Relaxed structures from a DFT study of CH3C(CH)(CH3)NH2 adsorbed on Co(0001)

They can include metastable forms and reference structures, such as a clean host or a free molecule. Learned potentials proposed many of the starting structures, and made any amorphous part.

A slab (C4Co64H9N, net moment 103.2 μB), relaxed in rev-vdW-DF2 with the first 32 atoms held:
78
Lattice="9.913 0 0 -4.9565 8.5849 0 0 0 25" pbc="T T F"
Co 0 1.431 6
Co 2.478 1.431 6
Co 4.957 1.431 6
Co 7.435 1.431 6
Co -1.239 3.577 6
Co 1.239 3.577 6
Co 3.717 3.577 6
Co 6.196 3.577 6
Co -2.478 5.723 6
Co 0 5.723 6
Co 2.478 5.723 6
Co 4.957 5.723 6
Co -3.717 7.87 6
Co -1.239 7.87 6
Co 1.239 7.87 6
Co 3.717 7.87 6
Co 1.239 0.715 8.001
Co 3.717 0.715 8.001
Co 6.196 0.715 8.001
Co 8.674 0.715 8.001
Co 0 2.862 8.001
Co 2.478 2.862 8.001
Co 4.957 2.862 8.001
Co 7.435 2.862 8.001
Co -1.239 5.008 8.001
Co 1.239 5.008 8.001
Co 3.717 5.008 8.001
Co 6.196 5.008 8.001
Co -2.478 7.154 8.001
Co 0 7.154 8.001
Co 2.478 7.154 8.001
Co 4.957 7.154 8.001
Co 0.01 1.425 10.035
Co 4.959 1.425 10.034
Co 1.237 3.574 10.039
Co 3.715 3.572 10.022
Co -2.472 5.723 10.034
Co 0.002 5.712 10.037
Co 2.481 5.717 10.039
Co 4.958 5.715 10.031
Co -3.714 7.864 10.043
Co 1.24 7.859 10.021
Co 3.718 7.863 10.03
Co 2.489 1.422 10.053
Co 7.439 1.449 10.054
Co -1.249 3.563 10.058
Co 6.22 3.559 10.055
Co -1.235 7.874 10.053
Co 1.244 0.709 11.986
Co 3.725 0.715 12.046
Co 6.214 0.676 11.987
Co 8.685 0.693 11.958
Co 0.01 2.85 11.976
Co 2.46 2.879 11.975
Co 4.937 2.89 11.99
Co -1.241 5.013 11.973
Co 1.242 5.005 11.986
Co 3.723 4.998 11.975
Co 6.186 5.021 11.957
Co 0.01 7.124 11.973
Co 4.956 7.148 11.981
Co -2.476 7.153 11.983
Co 2.478 7.155 11.973
Co 7.438 2.859 12.111
C 5.133 1.529 13.359
H 4.2 0.996 13.788
N 7.162 2.702 14.167
H 7.994 2.24 14.549
H 7.161 3.658 14.537
C 5.909 1.972 14.608
H 6.994 0.098 14.86
H 4.819 3.839 14.88
C 6.325 0.75 15.442
C 5.06 2.931 15.456
H 5.439 0.159 15.716
H 4.112 2.451 15.737
H 6.832 1.067 16.367
H 5.595 3.212 16.377

A slab (C4Co64H9N, net moment 102.8 μB), relaxed in rev-vdW-DF2 with the first 32 atoms held:
78
Lattice="9.913 0 0 -4.9565 8.5849 0 0 0 25" pbc="T T F"
Co 0 1.431 6
Co 2.478 1.431 6
Co 4.957 1.431 6
Co 7.435 1.431 6
Co -1.239 3.577 6
Co 1.239 3.577 6
Co 3.717 3.577 6
Co 6.196 3.577 6
Co -2.478 5.723 6
Co 0 5.723 6
Co 2.478 5.723 6
Co 4.957 5.723 6
Co -3.717 7.87 6
Co -1.239 7.87 6
Co 1.239 7.87 6
Co 3.717 7.87 6
Co 1.239 0.715 8.001
Co 3.717 0.715 8.001
Co 6.196 0.715 8.001
Co 8.674 0.715 8.001
Co 0 2.862 8.001
Co 2.478 2.862 8.001
Co 4.957 2.862 8.001
Co 7.435 2.862 8.001
Co -1.239 5.008 8.001
Co 1.239 5.008 8.001
Co 3.717 5.008 8.001
Co 6.196 5.008 8.001
Co -2.478 7.154 8.001
Co 0 7.154 8.001
Co 2.478 7.154 8.001
Co 4.957 7.154 8.001
Co 0.006 1.435 10.047
Co 4.948 1.42 10.047
Co 7.435 1.43 10.033
Co 1.239 3.57 10.047
Co 3.731 3.576 10.007
Co 6.209 3.574 10.036
Co -2.469 5.714 10.036
Co 0.001 5.723 10.034
Co 2.486 5.719 10.031
Co 4.962 5.72 10.041
Co -3.709 7.858 10.007
Co -1.234 7.883 10.048
Co 1.246 7.866 10.034
Co 3.725 7.865 10.031
Co 2.501 1.418 10.066
Co -1.224 3.569 10.06
Co 1.203 0.711 11.992
Co 6.203 0.713 11.968
Co 8.651 0.697 11.973
Co 2.463 2.896 11.992
Co 4.96 2.877 11.95
Co 7.433 2.856 11.983
Co -1.235 5.013 11.983
Co 1.243 5.037 11.973
Co 3.715 4.999 11.972
Co 6.196 5.008 11.986
Co -2.489 7.145 11.951
Co 0.006 7.15 11.969
Co 2.484 7.151 11.979
Co 4.963 7.161 11.972
Co 3.729 0.709 12.115
Co 0.012 2.855 12.057
C 1.421 2.041 13.387
H 0.491 2.575 13.819
N 3.464 0.878 14.171
H 4.292 1.361 14.536
C 2.205 1.59 14.626
H -1.467 8.512 14.553
H 3.263 3.476 14.896
H -3.817 8.29 14.881
C 1.368 0.611 15.463
C 2.609 2.805 15.474
H 0.413 1.075 15.747
H 1.716 3.377 15.766
H 1.905 0.332 16.384
H 3.13 2.483 16.391

A slab (C4Co64H9N, net moment 102.9 μB), relaxed in rev-vdW-DF2 with the first 32 atoms held:
78
Lattice="9.913 0 0 -4.9565 8.5849 0 0 0 25" pbc="T T F"
Co 0 1.431 6
Co 2.478 1.431 6
Co 4.957 1.431 6
Co 7.435 1.431 6
Co -1.239 3.577 6
Co 1.239 3.577 6
Co 3.717 3.577 6
Co 6.196 3.577 6
Co -2.478 5.723 6
Co 0 5.723 6
Co 2.478 5.723 6
Co 4.957 5.723 6
Co -3.717 7.87 6
Co -1.239 7.87 6
Co 1.239 7.87 6
Co 3.717 7.87 6
Co 1.239 0.715 8.001
Co 3.717 0.715 8.001
Co 6.196 0.715 8.001
Co 8.674 0.715 8.001
Co 0 2.862 8.001
Co 2.478 2.862 8.001
Co 4.957 2.862 8.001
Co 7.435 2.862 8.001
Co -1.239 5.008 8.001
Co 1.239 5.008 8.001
Co 3.717 5.008 8.001
Co 6.196 5.008 8.001
Co -2.478 7.154 8.001
Co 0 7.154 8.001
Co 2.478 7.154 8.001
Co 4.957 7.154 8.001
Co 0.004 1.421 10.023
Co 4.963 1.427 10.032
Co 7.44 1.422 10.034
Co -1.235 3.572 10.035
Co 6.198 3.572 10.033
Co -2.474 5.718 10.04
Co -0.001 5.72 10.032
Co 2.486 5.713 10.025
Co 4.955 5.709 10.037
Co -3.713 7.863 10.035
Co -1.238 7.863 10.033
Co 1.244 7.863 10.036
Co 3.722 7.861 10.033
Co 2.489 1.449 10.065
Co 1.265 3.568 10.058
Co 3.706 3.568 10.06
Co -0.016 2.857 11.943
Co 1.22 5.036 11.948
Co 1.232 0.688 11.954
Co 3.723 0.678 11.968
Co 6.207 0.703 11.975
Co 8.677 0.706 11.974
Co 4.982 2.821 11.997
Co 7.443 2.853 11.972
Co -1.232 5 11.983
Co 3.718 5.045 12.048
Co 6.222 5.027 11.967
Co 2.485 7.144 11.973
Co 4.953 7.143 11.978
Co -2.478 7.153 11.983
Co 0.005 7.152 11.981
Co 2.446 2.838 12.204
C 3.891 3.666 13.362
H 5.03 3.414 13.602
N 1.872 2.809 14.214
H 1.029 3.34 14.458
H 1.767 1.852 14.564
C 3.143 3.46 14.687
H 2.233 5.432 14.737
H 4.098 1.546 15.092
C 2.827 4.776 15.393
C 3.889 2.496 15.61
H 3.76 5.307 15.632
H 4.853 2.934 15.911
H 2.273 4.59 16.328
H 3.301 2.295 16.519
